Relaxed structures from a DFT study of O3 adsorbed on fluorinated monoclinic ZrO2(-111), with 18.0 F per nm²

They can include metastable forms and reference structures, such as a clean host or a free molecule. Learned potentials proposed many of the starting structures, and made any amorphous part.

A slab (F48O51Zr36), relaxed in r2SCAN+rVV10 with the first 48 atoms held:
135
Lattice="11.9703 0 0 -4.9808 11.1149 0 0 0 28" pbc="T T F"
F 9.416 1.998 5.005
F 3.769 5.708 5.004
F -1.879 9.416 5
F 6.556 1.361 5.582
F 0.907 5.067 5.582
F 7.224 8.771 5.582
F 2.499 2.95 5.812
F 8.819 6.657 5.812
F 3.168 10.36 5.813
F -0.054 2.424 5.918
F 6.268 6.127 5.92
F 0.618 9.832 5.919
F 1.662 0.015 6.116
F 7.983 3.722 6.116
F 2.332 7.427 6.116
F 10.669 0.321 6.457
F 5.018 4.027 6.457
F -0.633 7.733 6.457
Zr 9.733 2.516 6.792
Zr 4.082 6.221 6.792
Zr -1.568 9.925 6.79
O 4.276 0.652 6.855
O -1.375 4.358 6.854
O 4.945 8.062 6.856
Zr 6.382 0.217 7.083
Zr 0.731 3.923 7.081
Zr 7.05 7.628 7.082
Zr 3.832 2.529 7.253
Zr -1.818 6.235 7.253
Zr 4.502 9.94 7.253
F 8.421 0.907 7.529
F 2.77 4.612 7.528
F -2.88 8.319 7.529
Zr 0.495 0.382 7.725
Zr 6.815 4.087 7.724
Zr 1.165 7.793 7.724
F 1.828 2.098 7.913
F 8.149 5.802 7.914
F 2.499 9.507 7.915
O 5.924 2.207 7.965
O 0.273 5.912 7.965
O 6.593 9.617 7.966
O -0.662 2.122 8.224
O 5.658 5.827 8.225
O 0.008 9.533 8.225
O 8.57 3.279 8.473
O 2.92 6.984 8.473
O -2.73 10.69 8.473
O 3.851 2.969 9.195
O -1.799 6.671 9.211
O 4.524 10.372 9.197
O 6.654 0.238 9.505
O 1 3.954 9.516
O 7.335 7.652 9.529
O 0.226 0.285 9.84
O 6.544 3.996 9.839
O 0.892 7.7 9.841
Zr 5.556 2.019 10.122
Zr -0.101 5.732 10.145
Zr 6.23 9.428 10.128
O 4.249 0.462 10.301
Zr -0.284 2.365 10.332
O -1.401 4.167 10.322
Zr 6.041 6.07 10.337
O 4.922 7.873 10.308
Zr 0.386 9.773 10.334
Zr 8.604 3.533 10.541
Zr 2.958 7.246 10.543
Zr -2.691 10.952 10.539
O 9.722 1.733 10.555
O 4.074 5.444 10.565
O -1.578 9.147 10.567
Zr 8.421 0.177 10.743
Zr 2.772 3.887 10.744
Zr -2.866 7.582 10.78
O 1.777 1.912 11.025
O 8.108 5.606 11.039
O 2.453 9.318 11.029
O 7.312 1.951 11.355
O 1.674 5.67 11.37
O -3.972 9.365 11.386
O 4.473 2.928 11.676
O -1.177 6.635 11.73
O 5.15 10.345 11.678
O -0.258 2.618 12.401
O 6.074 6.339 12.4
O 0.428 10.057 12.397
O 2.665 0.097 12.654
O 8.954 3.728 12.652
O 3.328 7.493 12.664
O 2.406 3.695 12.892
O -3.256 7.387 12.943
O 3.076 11.112 12.895
F 0.184 0.106 12.965
F 6.486 3.807 12.959
F 0.843 7.53 12.973
Zr 1.513 1.83 13.136
Zr 7.827 5.509 13.133
Zr 2.185 9.24 13.134
F 5.555 1.288 13.354
F -0.058 4.971 13.368
F 6.221 8.704 13.36
Zr 4.492 3.361 13.622
Zr 5.163 10.78 13.627
Zr -1.136 7.071 13.701
Zr 7.605 1.987 13.784
Zr 1.975 5.685 13.791
Zr -3.694 9.399 13.757
O -1.591 8.966 13.937
O 9.707 1.541 14.03
O 4.085 5.249 13.982
Zr -1.406 3.379 14.09
Zr 4.921 7.099 14.108
Zr -0.737 10.808 14.09
F -2.32 5.483 14.329
F 3.296 1.872 14.428
F 3.965 9.291 14.428
F 1.017 9.593 14.75
F 0.355 2.188 14.754
F 6.685 5.9 14.757
F 8.389 3.46 14.98
F 2.814 7.14 14.996
F -2.877 10.849 14.974
F 5.834 2.951 15.063
F 0.327 6.611 15.056
F 6.491 10.395 15.07
F 7.432 0.829 15.281
F 1.865 4.504 15.282
F 8.06 8.314 15.302
F 4.576 0.204 15.881
F -1.069 3.918 15.874
F 5.267 7.627 15.888
O -1.941 6.998 16.211
O -0.739 8.683 16.824
O -1.476 7.733 17.14

A slab (F48O51Zr36), relaxed in r2SCAN+rVV10 with the first 48 atoms held:
135
Lattice="11.9703 0 0 -4.9808 11.1149 0 0 0 28" pbc="T T F"
F 9.416 1.998 5.005
F 3.769 5.708 5.004
F -1.879 9.416 5
F 6.556 1.361 5.582
F 0.907 5.067 5.582
F 7.224 8.771 5.582
F 2.499 2.95 5.812
F 8.819 6.657 5.812
F 3.168 10.36 5.813
F -0.054 2.424 5.918
F 6.268 6.127 5.92
F 0.618 9.832 5.919
F 1.662 0.015 6.116
F 7.983 3.722 6.116
F 2.332 7.427 6.116
F 10.669 0.321 6.457
F 5.018 4.027 6.457
F -0.633 7.733 6.457
Zr 9.733 2.516 6.792
Zr 4.082 6.221 6.792
Zr -1.568 9.925 6.79
O 4.276 0.652 6.855
O -1.375 4.358 6.854
O 4.945 8.062 6.856
Zr 6.382 0.217 7.083
Zr 0.731 3.923 7.081
Zr 7.05 7.628 7.082
Zr 3.832 2.529 7.253
Zr -1.818 6.235 7.253
Zr 4.502 9.94 7.253
F 8.421 0.907 7.529
F 2.77 4.612 7.528
F -2.88 8.319 7.529
Zr 0.495 0.382 7.725
Zr 6.815 4.087 7.724
Zr 1.165 7.793 7.724
F 1.828 2.098 7.913
F 8.149 5.802 7.914
F 2.499 9.507 7.915
O 5.924 2.207 7.965
O 0.273 5.912 7.965
O 6.593 9.617 7.966
O -0.662 2.122 8.224
O 5.658 5.827 8.225
O 0.008 9.533 8.225
O 8.57 3.279 8.473
O 2.92 6.984 8.473
O -2.73 10.69 8.473
O 3.852 2.969 9.194
O -1.8 6.669 9.21
O 4.523 10.371 9.198
O 6.654 0.238 9.505
O 1.001 3.953 9.515
O 7.334 7.652 9.529
O 0.225 0.285 9.841
O 6.545 3.997 9.839
O 0.892 7.7 9.841
Zr 5.557 2.018 10.121
Zr -0.099 5.73 10.142
Zr 6.227 9.429 10.13
O 4.248 0.462 10.298
Zr -0.284 2.364 10.332
O -1.399 4.167 10.325
Zr 6.041 6.07 10.34
O 4.922 7.873 10.308
Zr 0.386 9.773 10.335
Zr 8.604 3.534 10.541
Zr 2.958 7.247 10.544
Zr -2.691 10.952 10.539
O 9.72 1.734 10.553
O 4.076 5.444 10.568
O -1.579 9.146 10.567
Zr 8.42 0.178 10.745
Zr 2.772 3.885 10.743
Zr -2.869 7.581 10.777
O 1.775 1.912 11.025
O 8.108 5.605 11.044
O 2.451 9.319 11.031
O 7.312 1.953 11.357
O 1.677 5.669 11.367
O -3.974 9.365 11.389
O 4.474 2.926 11.675
O -1.175 6.639 11.723
O 5.148 10.351 11.679
O -0.264 2.602 12.402
O 6.081 6.343 12.404
O 0.427 10.06 12.398
O 2.667 0.1 12.648
O 8.96 3.731 12.652
O 3.331 7.5 12.661
O 8.054 0 12.898
O 2.405 3.689 12.889
O -3.253 7.385 12.942
F 0.182 0.1 12.972
F 6.486 3.809 12.958
F 0.845 7.532 12.958
Zr 1.511 1.824 13.139
Zr 7.831 5.507 13.144
Zr 2.182 9.241 13.14
F -0.056 4.957 13.344
F 5.555 1.289 13.357
F 6.213 8.71 13.358
Zr 4.489 3.361 13.62
Zr 5.157 10.786 13.63
Zr -1.132 7.075 13.686
Zr 7.601 1.992 13.787
Zr 1.972 5.68 13.786
Zr -3.7 9.395 13.755
O -1.598 8.971 13.942
O 9.699 1.549 14.041
O 4.082 5.25 13.972
Zr -1.404 3.383 14.086
Zr 4.917 7.101 14.105
Zr -0.741 10.81 14.089
F -2.297 5.493 14.328
F 3.298 1.869 14.431
F 3.96 9.294 14.431
F 0.353 2.199 14.757
F 6.673 5.889 14.76
F 0.999 9.57 14.751
F 8.373 3.487 14.97
F 0.332 6.584 15.028
F 2.81 7.139 14.989
F -2.903 10.86 14.96
F 5.829 2.954 15.064
F 6.469 10.399 15.08
F 7.422 0.833 15.283
F 1.87 4.494 15.275
F 8.023 8.3 15.29
F 4.554 0.172 15.889
F -1.088 3.926 15.88
F 5.263 7.621 15.889
O -1.645 7.499 16.228
O 8.758 6.124 16.81
O -2.374 6.97 17.139

A slab (F48O51Zr36), relaxed in r2SCAN+rVV10 with the first 48 atoms held:
135
Lattice="11.9703 0 0 -4.9808 11.1149 0 0 0 28" pbc="T T F"
F 9.416 1.998 5.005
F 3.769 5.708 5.004
F -1.879 9.416 5
F 6.556 1.361 5.582
F 0.907 5.067 5.582
F 7.224 8.771 5.582
F 2.499 2.95 5.812
F 8.819 6.657 5.812
F 3.168 10.36 5.813
F -0.054 2.424 5.918
F 6.268 6.127 5.92
F 0.618 9.832 5.919
F 1.662 0.015 6.116
F 7.983 3.722 6.116
F 2.332 7.427 6.116
F 10.669 0.321 6.457
F 5.018 4.027 6.457
F -0.633 7.733 6.457
Zr 9.733 2.516 6.792
Zr 4.082 6.221 6.792
Zr -1.568 9.925 6.79
O 4.276 0.652 6.855
O -1.375 4.358 6.854
O 4.945 8.062 6.856
Zr 6.382 0.217 7.083
Zr 0.731 3.923 7.081
Zr 7.05 7.628 7.082
Zr 3.832 2.529 7.253
Zr -1.818 6.235 7.253
Zr 4.502 9.94 7.253
F 8.421 0.907 7.529
F 2.77 4.612 7.528
F -2.88 8.319 7.529
Zr 0.495 0.382 7.725
Zr 6.815 4.087 7.724
Zr 1.165 7.793 7.724
F 1.828 2.098 7.913
F 8.149 5.802 7.914
F 2.499 9.507 7.915
O 5.924 2.207 7.965
O 0.273 5.912 7.965
O 6.593 9.617 7.966
O -0.662 2.122 8.224
O 5.658 5.827 8.225
O 0.008 9.533 8.225
O 8.57 3.279 8.473
O 2.92 6.984 8.473
O -2.73 10.69 8.473
O 3.853 2.961 9.197
O -1.799 6.674 9.195
O 4.522 10.376 9.21
O 6.664 0.244 9.528
O 1.004 3.943 9.506
O 7.321 7.659 9.517
O 0.222 0.289 9.842
O 6.545 3.99 9.84
O 0.894 7.701 9.838
Zr 5.559 2.019 10.128
Zr -0.093 5.724 10.122
Zr 6.219 9.436 10.146
O 4.252 0.463 10.31
Zr -0.283 2.363 10.334
O -1.402 4.167 10.297
Zr 6.036 6.069 10.332
O 4.92 7.871 10.322
Zr 0.389 9.776 10.337
Zr 8.61 3.543 10.54
Zr 2.954 7.238 10.54
Zr -2.693 10.951 10.544
O 9.723 1.737 10.568
O 4.07 5.438 10.554
O -1.576 9.149 10.565
Zr 2.77 3.882 10.744
Zr -2.879 7.59 10.743
Zr 8.435 0.173 10.778
O 1.781 1.909 11.031
O 8.094 5.617 11.026
O 2.457 9.311 11.037
O 7.327 1.956 11.389
O 1.664 5.658 11.358
O -3.975 9.373 11.371
O 4.478 2.939 11.676
O -1.175 6.632 11.675
O 5.138 10.337 11.728
O -0.243 2.651 12.397
O 6.058 6.314 12.403
O 0.427 10.044 12.401
O 8.988 3.808 12.648
O 2.657 0.085 12.665
O 3.312 7.444 12.655
O 2.403 3.702 12.897
O -3.244 7.394 12.889
O 3.066 11.092 12.941
F 0.171 0.123 12.957
F 6.501 3.806 12.97
F 0.84 7.511 12.962
Zr 1.51 1.83 13.138
Zr 7.83 5.53 13.14
Zr 2.179 9.217 13.13
F 5.539 1.297 13.352
F -0.096 4.993 13.358
F 6.254 8.666 13.356
Zr 4.487 3.37 13.627
Zr -1.159 7.063 13.622
Zr 5.19 10.776 13.701
Zr 7.599 1.983 13.756
Zr 1.952 5.692 13.788
Zr -3.673 9.384 13.784
O 9.704 1.558 13.943
O 4.052 5.248 14.031
O -1.561 8.951 13.972
Zr -1.413 3.398 14.088
Zr 4.913 7.084 14.089
Zr -0.731 10.803 14.109
F 3.289 1.881 14.431
F -2.354 5.574 14.432
F 3.996 9.205 14.353
F 0.328 2.156 14.75
F 6.668 5.899 14.758
F 1.04 9.599 14.76
F 8.4 3.446 14.96
F 2.742 7.166 14.984
F 6.676 10.29 15.03
F -2.825 10.834 14.995
F 5.803 2.986 15.075
F 0.186 6.656 15.065
F 7.335 0.885 15.285
F 1.774 4.529 15.281
F 8.198 8.193 15.27
F 4.598 0.208 15.892
F -1.091 3.882 15.885
F 5.246 7.644 15.876
O 9.586 0.013 16.138
O 3.923 10.243 16.78
O 3.741 10.445 17.979
